Relaxed structures from a DFT study of Hf(NEtMe)4 adsorbed on Si(110), with one H on each top Si atom

They can include metastable forms and reference structures, such as a clean host or a free molecule. Learned potentials proposed many of the starting structures, and made any amorphous part.

A slab (C12H64HfN4Si80), relaxed in r2SCAN+rVV10 with the first 32 atoms held:
161
Lattice="13.3149 0 0 -4.4383 12.5534 0 0 0 34" pbc="T T F"
H 2.933 2.634 5
H 9.59 2.634 5
H -0.713 2.858 5
H 5.944 2.858 5
H -1.506 5.772 5
H 5.152 5.772 5
H 1.506 5.997 5
H 8.163 5.997 5
H 0.713 8.911 5
H 7.371 8.911 5
H -2.933 9.135 5
H 3.725 9.135 5
H -3.725 12.049 5
H 2.933 12.049 5
H -0.713 12.273 5
H 5.944 12.273 5
Si 0 0 6.214
Si 6.657 0 6.214
Si 0 2.354 6.214
Si 6.657 2.354 6.214
Si 2.219 3.138 6.214
Si 8.877 3.138 6.214
Si 2.219 5.492 6.214
Si 8.877 5.492 6.214
Si -2.219 6.277 6.214
Si 4.438 6.277 6.214
Si -2.219 8.63 6.214
Si 4.438 8.63 6.214
Si 0 9.415 6.214
Si 6.657 9.415 6.214
Si 0 11.769 6.214
Si 6.657 11.769 6.214
Si 3.329 0 8.129
Si 9.985 0.001 8.128
Si 3.329 2.353 8.128
Si 9.987 2.353 8.126
Si -1.11 3.14 8.126
Si 5.547 3.138 8.128
Si -1.109 5.492 8.129
Si 5.548 5.491 8.128
Si 1.11 6.277 8.13
Si 7.767 6.277 8.128
Si 1.109 8.63 8.129
Si 7.768 8.63 8.127
Si -3.329 9.414 8.128
Si 3.328 9.414 8.128
Si -3.327 11.767 8.126
Si 3.329 11.767 8.128
Si 0.001 -0.001 10.042
Si 0.003 2.353 10.04
Si 6.657 2.352 10.045
Si 2.222 3.138 10.049
Si 8.874 3.14 10.041
Si 2.22 5.491 10.049
Si 8.876 5.494 10.048
Si -2.219 6.277 10.049
Si 4.439 6.274 10.049
Si -2.221 8.63 10.049
Si 4.439 8.628 10.045
Si -0.002 9.414 10.049
Si 6.656 9.416 10.044
Si 0.001 11.768 10.049
Si 6.659 11.769 10.046
Si 2.221 12.552 10.047
Si 3.33 0 11.97
Si 3.33 2.353 11.971
Si 9.988 2.352 11.953
Si -1.108 3.136 11.956
Si 5.553 3.133 11.969
Si -1.109 5.49 11.967
Si 5.55 5.487 11.969
Si 1.11 6.275 11.971
Si 7.765 6.282 11.966
Si 1.109 8.629 11.969
Si 7.76 8.637 11.968
Si 3.329 9.412 11.963
Si 9.982 9.415 11.968
Si -3.328 11.769 11.961
Si 3.334 11.765 11.964
Si 5.553 12.551 11.969
Si 13.311 0.004 13.87
Si 0.001 2.346 13.868
Si 6.675 2.34 13.879
Si 2.208 3.139 13.882
Si 8.879 3.149 13.862
Si 2.227 5.483 13.882
Si 8.884 5.492 13.873
Si 4.433 6.276 13.878
Si 11.091 6.281 13.879
Si -2.214 8.626 13.879
Si 4.439 8.62 13.875
Si -0.007 9.42 13.88
Si 6.642 9.424 13.884
Si 0.011 11.764 13.881
Si 6.663 11.772 13.89
Si 2.221 12.55 13.878
H 2.92 2.63 15.094
H 9.635 2.655 15.053
H 5.949 2.844 15.085
H -0.738 2.855 15.062
H -1.517 5.774 15.096
H 5.148 5.776 15.094
H 1.516 5.989 15.097
H 8.171 5.989 15.091
H 0.704 8.915 15.095
H 7.363 8.893 15.081
H -2.928 9.128 15.094
H 3.705 9.115 15.079
H 2.939 12.038 15.087
H -3.706 12.053 15.069
H -0.698 12.271 15.097
H 5.957 12.309 15.097
H 5.39 10.348 16.452
H 7.754 11.04 16.506
H 7.586 3.864 16.721
H 0.628 1.246 16.932
H 9.063 1.948 16.983
H -1.239 3.701 17.004
H 7.411 1.378 17.137
H 0.894 2.977 17.16
C 5.352 10.485 17.547
H 3.532 11.658 17.509
C 8.18 1.99 17.644
C 7.63 11.175 17.592
C 0.893 2.01 17.667
C 7.691 3.435 17.72
H 3.278 9.915 17.657
H 10.494 3.63 17.77
N 6.269 11.53 17.945
H 8.338 11.95 17.898
H 1.911 1.819 18.013
C 11.562 3.498 17.954
H 5.689 9.523 17.972
C 3.917 10.744 17.965
H 7.94 10.232 18.068
H 6.715 3.493 18.204
H 8.388 4.051 18.291
N 11.832 2.172 18.472
H -1.441 4.281 18.665
C -0.086 1.997 18.84
N 8.54 1.403 18.921
Hf 10.452 0.727 18.976
H 3.837 10.851 19.05
H 6.622 0.651 19.376
H 0.017 1.046 19.38
H 0.214 2.781 19.557
C 7.433 1.24 19.834
H 7.001 2.198 20.153
H 7.765 0.712 20.729
H 6.455 10.638 20.709
N 10.779 0.159 20.894
H 10.423 2.16 21.354
C 6.567 11.408 21.475
H -0.462 1.747 21.829
C 10.748 1.242 21.866
H 7.57 11.298 21.908
H 5.842 11.196 22.276
H 9.977 1.035 22.627
C 12.078 1.518 22.563
H 12.406 0.658 23.148
H 11.986 2.366 23.244

A slab (C12H64HfN4Si80), relaxed in r2SCAN+rVV10 with the first 32 atoms held:
161
Lattice="13.3149 0 0 -4.4383 12.5534 0 0 0 34" pbc="T T F"
H 2.933 2.634 5
H 9.59 2.634 5
H -0.713 2.858 5
H 5.944 2.858 5
H -1.506 5.772 5
H 5.152 5.772 5
H 1.506 5.997 5
H 8.163 5.997 5
H 0.713 8.911 5
H 7.371 8.911 5
H -2.933 9.135 5
H 3.725 9.135 5
H -3.725 12.049 5
H 2.933 12.049 5
H -0.713 12.273 5
H 5.944 12.273 5
Si 0 0 6.214
Si 6.657 0 6.214
Si 0 2.354 6.214
Si 6.657 2.354 6.214
Si 2.219 3.138 6.214
Si 8.877 3.138 6.214
Si 2.219 5.492 6.214
Si 8.877 5.492 6.214
Si -2.219 6.277 6.214
Si 4.438 6.277 6.214
Si -2.219 8.63 6.214
Si 4.438 8.63 6.214
Si 0 9.415 6.214
Si 6.657 9.415 6.214
Si 0 11.769 6.214
Si 6.657 11.769 6.214
Si 3.329 0 8.129
Si 9.985 0 8.127
Si 3.33 2.353 8.126
Si 9.986 2.353 8.128
Si -1.111 3.14 8.126
Si 5.548 3.139 8.129
Si -1.109 5.493 8.128
Si 5.548 5.492 8.129
Si 1.109 6.278 8.129
Si 7.767 6.275 8.129
Si 1.109 8.63 8.129
Si 7.767 8.629 8.127
Si -3.33 9.415 8.128
Si 3.328 9.415 8.128
Si -3.327 11.768 8.126
Si 3.328 11.768 8.129
Si -0.001 0.001 10.041
Si 6.659 0 10.05
Si 0 2.354 10.042
Si 6.657 2.353 10.049
Si 2.218 3.14 10.041
Si 8.877 3.135 10.048
Si 2.219 5.493 10.049
Si 8.877 5.489 10.048
Si -2.22 6.278 10.047
Si 4.438 6.277 10.049
Si -2.221 8.631 10.048
Si 4.437 8.63 10.048
Si -0.002 9.415 10.049
Si 6.656 9.414 10.043
Si 0.002 11.768 10.049
Si 6.658 11.767 10.044
Si 3.326 0.003 11.965
Si 9.99 2.349 11.965
Si 3.323 2.356 11.96
Si -1.108 3.14 11.961
Si 5.545 3.138 11.969
Si -1.11 5.493 11.965
Si 5.547 5.491 11.97
Si 1.109 6.276 11.971
Si 7.767 6.274 11.968
Si 1.106 8.63 11.97
Si 7.766 8.627 11.96
Si 3.324 9.415 11.967
Si 9.983 9.419 11.966
Si -3.331 11.772 11.96
Si 3.333 11.769 11.97
Si 5.556 12.547 11.969
Si 0 0.012 13.873
Si 6.652 0.005 13.879
Si 6.666 2.349 13.879
Si -0.004 2.351 13.875
Si 2.207 3.139 13.874
Si 8.873 3.142 13.873
Si 2.224 5.483 13.883
Si 8.886 5.486 13.879
Si 4.429 6.28 13.88
Si 11.09 6.285 13.875
Si -2.217 8.629 13.878
Si 4.441 8.624 13.875
Si -0.012 9.424 13.88
Si 6.649 9.407 13.87
Si 0.005 11.769 13.877
Si 6.677 11.752 13.878
H 2.95 2.622 15.063
H 9.588 2.639 15.087
H -0.746 2.841 15.077
H 5.958 2.853 15.096
H -1.506 5.783 15.088
H 5.143 5.781 15.095
H 1.511 5.988 15.098
H 8.174 5.986 15.095
H 0.699 8.92 15.095
H 7.356 8.874 15.074
H -2.933 9.13 15.094
H 3.735 9.132 15.092
H -3.689 12.083 15.068
H 2.924 12.056 15.096
H -0.705 12.276 15.093
H 5.943 12.258 15.076
H 8.622 10.494 16.384
H 0.983 3.638 16.518
H 10.809 1.388 16.937
H -2.578 11.537 16.89
H -1.204 4.378 17.067
H 7.15 11.124 17.116
H 1.584 2.125 17.173
H 9.435 0.322 17.257
C 8.17 10.793 17.344
C 1.115 3.076 17.459
C 10.017 1.161 17.668
H 9.357 2.042 17.698
H 7.547 8.762 17.772
H 3.022 4.03 17.853
C -2.971 11.706 17.905
N 8.908 11.914 17.899
N -0.183 2.803 18.046
C -1.045 3.968 18.078
H 1.983 0.03 18.311
C 8.098 9.571 18.256
C 2.072 3.851 18.363
H 11.289 3.706 18.486
H 9.092 9.192 18.502
H -2.665 10.849 18.523
H 1.657 4.82 18.643
H -0.644 4.782 18.698
Hf 12.605 1 18.864
N 10.582 0.853 18.97
H 7.588 9.823 19.189
H 2.269 3.289 19.278
H 4.474 12.312 19.585
C 9.559 0.572 19.952
H 8.899 1.448 20.069
N 0.106 0.965 20.725
H 9.099 11.444 20.768
H -1.852 12.315 20.841
H -0.139 3.025 21.029
H 6.327 11.85 21.213
C 10.137 0.186 21.3
C -3.944 12.293 21.406
C 0.274 2.152 21.541
H 10.755 0.989 21.707
C -2.457 12.2 21.743
H 1.327 2.378 21.76
H 4.899 12.524 22.011
H -2.228 11.229 22.188
H 8.786 12.183 22.335
H 2.283 0.415 22.456
H -0.247 2.05 22.505

A slab (C12H64HfN4Si80), relaxed in r2SCAN+rVV10 with the first 32 atoms held:
161
Lattice="13.3149 0 0 -4.4383 12.5534 0 0 0 34" pbc="T T F"
H 2.933 2.634 5
H 9.59 2.634 5
H -0.713 2.858 5
H 5.944 2.858 5
H -1.506 5.772 5
H 5.152 5.772 5
H 1.506 5.997 5
H 8.163 5.997 5
H 0.713 8.911 5
H 7.371 8.911 5
H -2.933 9.135 5
H 3.725 9.135 5
H -3.725 12.049 5
H 2.933 12.049 5
H -0.713 12.273 5
H 5.944 12.273 5
Si 0 0 6.214
Si 6.657 0 6.214
Si 0 2.354 6.214
Si 6.657 2.354 6.214
Si 2.219 3.138 6.214
Si 8.877 3.138 6.214
Si 2.219 5.492 6.214
Si 8.877 5.492 6.214
Si -2.219 6.277 6.214
Si 4.438 6.277 6.214
Si -2.219 8.63 6.214
Si 4.438 8.63 6.214
Si 0 9.415 6.214
Si 6.657 9.415 6.214
Si 0 11.769 6.214
Si 6.657 11.769 6.214
Si 3.327 0 8.129
Si 9.985 0.001 8.127
Si 3.329 2.354 8.128
Si 9.988 2.354 8.128
Si -1.109 3.14 8.127
Si 5.547 3.14 8.127
Si -1.11 5.494 8.13
Si 5.548 5.492 8.128
Si 1.109 6.277 8.129
Si 7.767 6.277 8.129
Si 1.108 8.63 8.129
Si 7.768 8.63 8.129
Si -3.33 9.416 8.128
Si 3.327 9.415 8.124
Si -3.329 11.769 8.129
Si 3.328 11.768 8.126
Si 0.001 0 10.049
Si 6.652 0.003 10.039
Si 0.003 2.353 10.043
Si 6.658 2.355 10.044
Si 2.222 3.138 10.049
Si 8.877 3.141 10.045
Si 2.22 5.492 10.049
Si 8.875 5.495 10.05
Si -2.221 6.281 10.049
Si 4.44 6.274 10.049
Si 4.441 8.627 10.036
Si -0.004 9.416 10.048
Si 6.659 9.414 10.049
Si 6.659 11.767 10.043
Si -2.224 8.635 10.051
Si -0.005 11.77 10.051
Si 3.327 9.416 11.944
Si 3.325 0 11.976
Si 9.982 -0.001 11.957
Si 3.335 2.353 11.969
Si 9.988 2.352 11.96
Si -1.109 3.141 11.959
Si 5.556 3.135 11.968
Si -1.11 5.494 11.966
Si 5.549 5.49 11.973
Si 1.109 6.278 11.967
Si 7.767 6.278 11.973
Si 1.109 8.631 11.964
Si 7.763 8.633 11.977
Si 9.981 9.421 11.974
Si -3.339 11.776 11.98
Si 3.326 11.769 11.95
Si 13.284 0.017 13.889
Si 6.673 2.339 13.878
Si 0.01 2.363 13.871
Si 2.218 3.145 13.876
Si 8.877 3.138 13.874
Si 2.226 5.489 13.879
Si 8.886 5.483 13.882
Si 4.428 6.29 13.879
Si 11.09 6.282 13.879
Si -2.21 8.626 13.879
Si 4.432 8.634 13.856
Si -0.003 9.418 13.88
Si 6.636 9.429 13.883
Si 0.014 11.762 13.883
Si 6.638 11.772 13.881
Si 2.224 12.546 13.871
H 3.682 9.155 15.034
H 2.923 2.639 15.095
H 9.602 2.625 15.08
H -0.697 2.909 15.07
H 5.953 2.856 15.082
H -1.511 5.779 15.093
H 5.14 5.8 15.099
H 1.512 5.99 15.094
H 8.174 5.983 15.098
H 0.71 8.912 15.092
H 7.34 8.923 15.102
H -2.92 9.128 15.097
H 2.956 12.014 15.061
H -3.751 12.057 15.096
H -0.692 12.267 15.102
H 5.885 12.269 15.074
H 11.936 1.16 16.391
H 7.96 1.45 16.776
H 6.272 0.925 16.873
H 4.892 8.759 16.99
H 2.868 10.305 16.992
H 7.52 12.108 17.099
H 10.488 2.873 17.336
H 2.458 8.606 17.287
C 11.957 0.621 17.352
H 0.802 0.666 17.481
C 7.123 1.298 17.465
C 2.983 9.474 17.692
H 7.134 9.604 17.814
H 6.836 2.287 17.852
C 4.447 9.152 17.921
N 10.747 0.912 18.093
C -0.061 0.961 18.082
H 0.024 2.031 18.278
C 10.513 2.332 18.294
N 5.201 10.291 18.386
N 7.491 0.36 18.503
H 2.496 9.758 18.628
H 4.529 8.33 18.654
C 6.575 9.935 18.703
H 9.542 2.494 18.78
H 1.102 12.184 18.773
H 11.271 2.811 18.928
Hf 4.926 12.231 18.93
H -0.01 0.435 19.039
H 7.12 10.795 19.122
C 6.382 0.009 19.376
H 6.627 9.133 19.454
H 5.514 1.982 19.692
H 2.258 11.724 20.013
C 5.9 1.144 20.275
H 5.098 0.803 20.933
H 6.725 1.506 20.894
H 10.593 1.541 21.022
N 5.132 12.263 20.965
H 4.418 10.32 21.156
C 10.208 0.78 21.706
C 4.749 11.14 21.806
H 11.063 0.409 22.294
H 2.75 11.819 22.311
H 9.527 1.286 22.404
H 5.631 10.762 22.352
C 3.645 11.449 22.816
H 3.377 10.55 23.375
H 3.96 12.204 23.537

A slab (C12H64HfN4Si80), relaxed in r2SCAN+rVV10 with the first 32 atoms held:
161
Lattice="13.3149 0 0 -4.4383 12.5534 0 0 0 34" pbc="T T F"
H 2.933 2.634 5
H 9.59 2.634 5
H -0.713 2.858 5
H 5.944 2.858 5
H -1.506 5.772 5
H 5.152 5.772 5
H 1.506 5.997 5
H 8.163 5.997 5
H 0.713 8.911 5
H 7.371 8.911 5
H -2.933 9.135 5
H 3.725 9.135 5
H -3.725 12.049 5
H 2.933 12.049 5
H -0.713 12.273 5
H 5.944 12.273 5
Si 0 0 6.214
Si 6.657 0 6.214
Si 0 2.354 6.214
Si 6.657 2.354 6.214
Si 2.219 3.138 6.214
Si 8.877 3.138 6.214
Si 2.219 5.492 6.214
Si 8.877 5.492 6.214
Si -2.219 6.277 6.214
Si 4.438 6.277 6.214
Si -2.219 8.63 6.214
Si 4.438 8.63 6.214
Si 0 9.415 6.214
Si 6.657 9.415 6.214
Si 0 11.769 6.214
Si 6.657 11.769 6.214
Si 3.329 0 8.129
Si 9.986 0.001 8.128
Si 3.329 2.353 8.129
Si 9.987 2.354 8.129
Si -1.11 3.139 8.129
Si 5.547 3.139 8.128
Si -1.11 5.493 8.13
Si 5.548 5.491 8.127
Si 1.108 6.277 8.128
Si 7.767 6.277 8.128
Si 1.109 8.63 8.129
Si 7.768 8.629 8.127
Si -3.329 9.415 8.128
Si 3.326 9.416 8.123
Si -3.327 11.769 8.128
Si 3.329 11.769 8.127
Si 0.001 0.001 10.046
Si 6.658 0.002 10.046
Si 0 2.355 10.048
Si 6.657 2.355 10.047
Si 2.22 3.138 10.049
Si 8.876 3.139 10.048
Si 2.218 5.491 10.047
Si 8.877 5.493 10.048
Si 4.436 6.277 10.043
Si -2.222 8.631 10.049
Si 4.44 8.629 10.035
Si -0.003 9.415 10.047
Si 6.659 9.414 10.045
Si 0.001 11.769 10.048
Si 6.66 11.767 10.044
Si -2.22 6.278 10.05
Si 3.327 9.415 11.947
Si 3.33 0 11.969
Si 3.33 2.353 11.969
Si 9.989 2.35 11.965
Si -1.11 3.142 11.968
Si 5.547 3.141 11.967
Si -1.112 5.495 11.974
Si 5.545 5.495 11.963
Si 1.11 6.276 11.969
Si 7.764 6.279 11.966
Si 1.11 8.629 11.963
Si 7.763 8.634 11.971
Si 9.983 9.417 11.97
Si -3.328 11.77 11.965
Si 3.333 11.768 11.961
Si 5.554 12.551 11.965
Si -0.002 0.009 13.876
Si 6.655 0.004 13.87
Si 6.666 2.348 13.875
Si 0.007 2.352 13.877
Si 2.213 3.144 13.88
Si 8.872 3.139 13.874
Si 2.229 5.488 13.881
Si 8.877 5.482 13.875
Si 4.434 6.287 13.876
Si 11.081 6.285 13.885
Si -2.209 8.63 13.879
Si 4.434 8.629 13.855
Si 0 9.417 13.877
Si 6.637 9.422 13.879
Si 0.012 11.761 13.878
Si 6.669 11.765 13.88
H 3.687 9.149 15.037
H 2.924 2.639 15.094
H 9.582 2.637 15.091
H 5.956 2.849 15.093
H -0.706 2.853 15.093
H -1.522 5.781 15.1
H 5.171 5.79 15.077
H 1.506 5.991 15.09
H 8.15 5.97 15.086
H 0.713 8.912 15.092
H 7.327 8.899 15.093
H -2.916 9.145 15.093
H -3.709 12.067 15.082
H 2.935 12.055 15.081
H -0.697 12.264 15.095
H 5.945 12.288 15.079
H 8.592 7.888 16.497
H 8.668 10.315 16.456
H 3.448 6.751 16.675
H 4.755 10.373 16.732
H 3.304 8.43 17.166
H 3.175 10.886 17.319
H 4.522 12.041 17.252
H 6.87 11.816 17.36
H 5.295 5.413 17.539
C 8.428 10.321 17.534
C 4.255 10.998 17.486
C 3.451 7.417 17.555
C 8.298 7.945 17.556
H 8.484 12.47 17.656
H 7.669 7.071 17.756
H 1.33 7.122 17.859
N 7.598 9.181 17.858
C 7.803 11.653 17.902
H 9.401 10.222 18.047
N 4.746 7.348 18.212
H 9.218 7.842 18.153
C 2.255 7.069 18.439
C 5.169 5.986 18.471
H 2.33 6.061 18.849
N 4.678 10.623 18.821
Hf 5.834 8.959 18.876
H 6.127 5.973 19.001
H 7.583 11.706 18.972
H 4.459 5.432 19.101
H 2.275 12.065 19.126
H 2.179 7.771 19.272
H 9.112 0.008 19.618
C 4.268 11.561 19.847
C 2.755 11.671 20.023
H 2.321 10.692 20.235
H 8.468 9.208 20.355
N 6.482 8.668 20.795
H 4.723 11.249 20.792
H 2.514 12.343 20.849
H 4.108 7.205 20.867
H 3.774 8.914 21.165
C 7.862 8.875 21.199
C 4.225 8.013 21.591
H 8.31 7.951 21.596
C 5.686 8.242 21.932
H 7.937 9.633 21.993
H 6.108 7.317 22.361
H 3.659 7.752 22.487
H 5.759 8.999 22.73

The free adsorbate (C12H32HfN4), relaxed in r2SCAN+rVV10:
49
C12H32HfN4
Hf -0.053 -0.14 -0.066
C 3.695 1.174 -1.368
C 2.736 1.021 -0.189
N 1.342 1.295 -0.501
C 1.11 2.671 -0.888
H 3.368 0.57 -2.218
H 3.753 2.212 -1.699
H 4.702 0.861 -1.086
H 3.078 1.68 0.628
H 2.811 -0.003 0.203
H 0.039 2.861 -0.976
H 1.51 3.374 -0.14
H 1.568 2.928 -1.852
C 1.44 0.615 3.55
C 0.127 0.322 2.83
N 0.192 -0.755 1.852
C 0.426 -2.059 2.428
H 2.223 0.852 2.827
H 1.77 -0.239 4.143
H 1.326 1.464 4.228
H -0.657 0.102 3.575
H -0.202 1.239 2.316
H 1.413 -2.149 2.901
H 0.369 -2.823 1.651
H -0.325 -2.298 3.197
C -2.861 2.469 -1.628
C -2.301 1.052 -1.534
N -1.932 0.632 -0.191
C -3.047 0.549 0.724
H -2.174 3.191 -1.184
H -3.816 2.549 -1.107
H -3.029 2.746 -2.671
H -3.037 0.353 -1.968
H -1.408 0.984 -2.178
H -2.721 0.107 1.667
H -3.855 -0.084 0.32
H -3.486 1.529 0.951
C -2.04 -2.716 -0.664
C -0.728 -2.91 -1.404
N 0.207 -1.818 -1.21
C 1.442 -2.073 -1.927
H -2.677 -3.593 -0.782
H -2.582 -1.847 -1.04
H -1.872 -2.568 0.408
H -0.934 -3.047 -2.479
H -0.26 -3.851 -1.07
H 1.91 -3.015 -1.604
H 2.163 -1.27 -1.763
H 1.277 -2.148 -3.013
